Relaxed structures: Pnma Ir2Si(001) on F-43m BAs(110)

3 cells of Ir2Si(001) on 4 of BAs(110), with [1-10] along [1-10]; the film is strained by +4.9% and −1.8% in the plane and −1.6% along its normal. The learned potential PET-MAD placed the film on the substrate, for up to three pairs of terminations. DFT then relaxed up to 6 Å on each side of the interface, with the rest of the substrate held and the rest of the film rigid, and the same atoms of each slab alone.

The interface (56 As, 56 B, 48 Ir and 24 Si atoms), relaxed in r2SCAN+rVV10:
184
Lattice="6.7606 0 0 0 9.5609 0 0 0 50.4" pbc="T T F"
As 3.377 1.116 6.519
As 6.757 1.116 6.519
As 3.377 5.897 6.519
As 6.757 5.897 6.519
B 1.687 2.119 7.045
B 5.068 2.119 7.045
B 1.687 6.899 7.045
B 5.068 6.899 7.045
B 3.379 4.776 8.345
B 6.76 4.776 8.345
B 3.379 9.556 8.345
B 6.76 9.556 8.345
As 1.69 3.611 8.36
As 5.07 3.611 8.36
As 1.69 8.392 8.36
As 5.07 8.392 8.36
As 0.003 1.188 10.046
As 3.383 1.188 10.046
As 0.003 5.969 10.046
As 3.383 5.969 10.046
B 1.693 2.383 10.063
B 5.073 2.383 10.063
B 1.693 7.164 10.063
B 5.073 7.164 10.063
B 0 0 11.738
B 3.38 0 11.738
As 1.69 3.585 11.738
As 5.07 3.585 11.738
B 0 4.78 11.738
B 3.38 4.78 11.738
As 1.69 8.366 11.738
As 5.07 8.366 11.738
As 0 1.195 13.428
As 3.38 1.195 13.428
B 1.69 2.39 13.428
B 5.07 2.39 13.428
As 0 5.976 13.428
As 3.38 5.976 13.428
B 1.69 7.171 13.428
B 5.07 7.171 13.428
B 0 0 15.118
B 3.38 0 15.118
As 1.69 3.585 15.118
As 5.07 3.585 15.118
B 0 4.78 15.118
B 3.38 4.78 15.118
As 1.69 8.366 15.118
As 5.07 8.366 15.118
As 0 1.195 16.809
As 3.38 1.195 16.809
B 1.69 2.39 16.809
B 5.07 2.39 16.809
As 0 5.976 16.809
As 3.38 5.976 16.809
B 1.69 7.171 16.809
B 5.07 7.171 16.809
B 0 0 18.499
B 3.38 0 18.499
As 1.69 3.585 18.499
As 5.07 3.585 18.499
B 0 4.78 18.499
B 3.38 4.78 18.499
As 1.69 8.366 18.499
As 5.07 8.366 18.499
As 0 1.195 20.189
As 3.38 1.195 20.189
B 1.69 2.39 20.189
B 5.07 2.39 20.189
As 0 5.976 20.189
As 3.38 5.976 20.189
B 1.69 7.171 20.189
B 5.07 7.171 20.189
B 0 0 21.879
B 3.38 0 21.879
As 1.69 3.585 21.879
As 5.07 3.585 21.879
B 0 4.78 21.879
B 3.38 4.78 21.879
As 1.69 8.366 21.879
As 5.07 8.366 21.879
As 0 1.195 23.569
As 3.38 1.195 23.569
B 1.69 2.39 23.569
B 5.07 2.39 23.569
As 0 5.976 23.569
As 3.38 5.976 23.569
B 1.69 7.171 23.569
B 5.07 7.171 23.569
As 1.696 8.361 25.199
B 3.368 9.537 25.187
As 1.673 3.618 25.251
As 5.081 3.611 25.267
B 3.389 4.786 25.291
B 6.758 4.814 25.312
As 5.059 8.344 25.276
B 6.754 9.534 25.265
As 3.34 1.214 26.795
B 1.725 7.201 26.849
B 1.623 2.37 26.864
B 5.05 2.354 26.868
As 6.72 1.174 26.961
As 3.394 5.934 27.046
B 5.064 7.154 26.996
As 0.056 6.038 27.065
As 1.748 8.462 28.442
B 3.339 0.112 28.458
As 1.643 3.45 28.633
As 5.017 8.439 28.673
B 0.013 0.105 28.78
As 4.789 3.056 28.775
B 3.302 4.641 28.804
B 0.608 5.507 29.093
Ir 4.273 0.981 30.115
Ir 6.535 3.921 30.186
Ir 1.884 6.809 30.171
Si 2.223 1.977 30.518
Si 4.555 5.308 30.543
Si 0.169 8.229 30.688
Ir 0.104 1.028 30.801
Ir 4.607 7.627 30.958
Ir 2.398 4.393 31.181
Ir 2.304 9.242 31.844
Ir 4.531 2.952 31.964
Ir 6.695 6.062 31.962
Si 4.494 0.553 32.58
Si 6.758 3.668 32.634
Si 2.229 6.904 32.617
Ir 1.974 2.282 32.899
Ir 6.463 8.695 32.94
Ir 4.204 5.508 32.954
Ir 1.633 4.923 33.939
Ir 3.894 8.14 33.93
Ir 6.152 1.722 33.96
Si 1.415 0.3 34.168
Si 3.629 3.502 34.213
Si 5.891 6.709 34.21
Ir 3.623 1.13 34.912
Ir 5.872 4.315 34.92
Ir 1.382 7.507 34.913
Ir 1.351 2.739 35.666
Ir 3.604 5.926 35.666
Ir 5.858 9.113 35.666
Si 5.894 1.91 36.39
Si 1.387 5.097 36.39
Si 3.64 8.284 36.39
Ir 1.637 0.146 36.628
Ir 3.89 3.333 36.628
Ir 6.144 6.52 36.628
Ir 4.204 0.719 37.709
Ir 6.458 3.906 37.709
Ir 1.951 7.093 37.709
Si 2.205 2.137 37.947
Si 4.458 5.324 37.947
Si 6.712 8.511 37.947
Ir 6.745 1.308 38.667
Ir 2.238 4.495 38.667
Ir 4.491 7.682 38.667
Ir 4.466 2.922 39.399
Ir 6.72 6.109 39.399
Ir 2.213 9.296 39.399
Si 4.438 0.548 40.134
Si 6.692 3.735 40.134
Si 2.185 6.922 40.134
Ir 1.942 2.315 40.405
Ir 4.196 5.502 40.405
Ir 6.45 8.689 40.405
Ir 6.114 1.753 41.381
Ir 1.607 4.94 41.381
Ir 3.861 8.127 41.381
Si 1.367 0.332 41.651
Si 3.621 3.519 41.651
Si 5.874 6.706 41.651
Ir 3.627 1.122 42.452
Ir 5.881 4.309 42.452
Ir 1.374 7.496 42.452
Ir 1.247 2.806 43.221
Ir 3.501 5.993 43.221
Ir 5.754 9.18 43.221
Si 5.724 2.034 43.756
Si 1.217 5.221 43.756
Si 3.471 8.408 43.756
Ir 1.487 0.243 43.938
Ir 3.741 3.43 43.938
Ir 5.994 6.617 43.938

The strained slab of Pnma Ir2Si(001) alone (48 Ir and 24 Si atoms), relaxed in r2SCAN+rVV10:
72
Lattice="6.7606 0 0 0 9.5609 0 0 0 26.88" pbc="T T F"
Ir 4.3 0.672 6.634
Ir 6.554 3.859 6.634
Ir 2.047 7.046 6.634
Si 2.317 2.075 6.799
Si 4.571 5.261 6.799
Si 0.064 8.449 6.799
Ir 0.088 1.259 7.348
Ir 2.342 4.446 7.347
Ir 4.596 7.633 7.347
Ir 4.49 2.929 8.167
Ir 6.743 6.116 8.167
Ir 2.236 9.303 8.167
Si 4.473 0.55 8.927
Si 6.726 3.737 8.927
Si 2.219 6.924 8.927
Ir 1.965 2.323 9.193
Ir 4.218 5.51 9.193
Ir 6.472 8.697 9.193
Ir 6.137 1.761 10.209
Ir 1.63 4.948 10.209
Ir 3.884 8.135 10.209
Si 1.383 0.345 10.464
Si 3.636 3.532 10.464
Si 5.89 6.718 10.464
Ir 3.616 1.154 11.19
Ir 5.87 4.341 11.19
Ir 1.363 7.528 11.19
Ir 1.346 2.762 11.94
Ir 3.599 5.949 11.94
Ir 5.853 9.136 11.94
Si 5.889 1.933 12.663
Si 1.382 5.12 12.663
Si 3.635 8.307 12.663
Ir 1.632 0.168 12.902
Ir 3.885 3.355 12.902
Ir 6.139 6.542 12.902
Ir 4.199 0.742 13.982
Ir 6.453 3.929 13.982
Ir 1.946 7.116 13.982
Si 2.2 2.16 14.22
Si 4.453 5.347 14.22
Si 6.707 8.534 14.22
Ir 6.74 1.331 14.941
Ir 2.233 4.518 14.941
Ir 4.486 7.705 14.941
Ir 4.461 2.945 15.672
Ir 6.715 6.131 15.672
Ir 2.208 9.319 15.672
Si 4.434 0.571 16.408
Si 6.687 3.758 16.408
Si 2.18 6.945 16.408
Ir 1.938 2.338 16.679
Ir 4.191 5.525 16.679
Ir 6.445 8.712 16.679
Ir 6.109 1.776 17.654
Ir 1.603 4.963 17.654
Ir 3.856 8.15 17.654
Si 1.362 0.355 17.924
Si 3.616 3.542 17.924
Si 5.869 6.729 17.924
Ir 3.622 1.145 18.726
Ir 5.876 4.332 18.726
Ir 1.369 7.519 18.726
Ir 1.242 2.829 19.495
Ir 3.496 6.016 19.495
Ir 5.749 9.203 19.495
Si 5.719 2.057 20.03
Si 1.212 5.244 20.03
Si 3.466 8.431 20.03
Ir 1.482 0.266 20.212
Ir 3.736 3.453 20.212
Ir 5.989 6.64 20.212
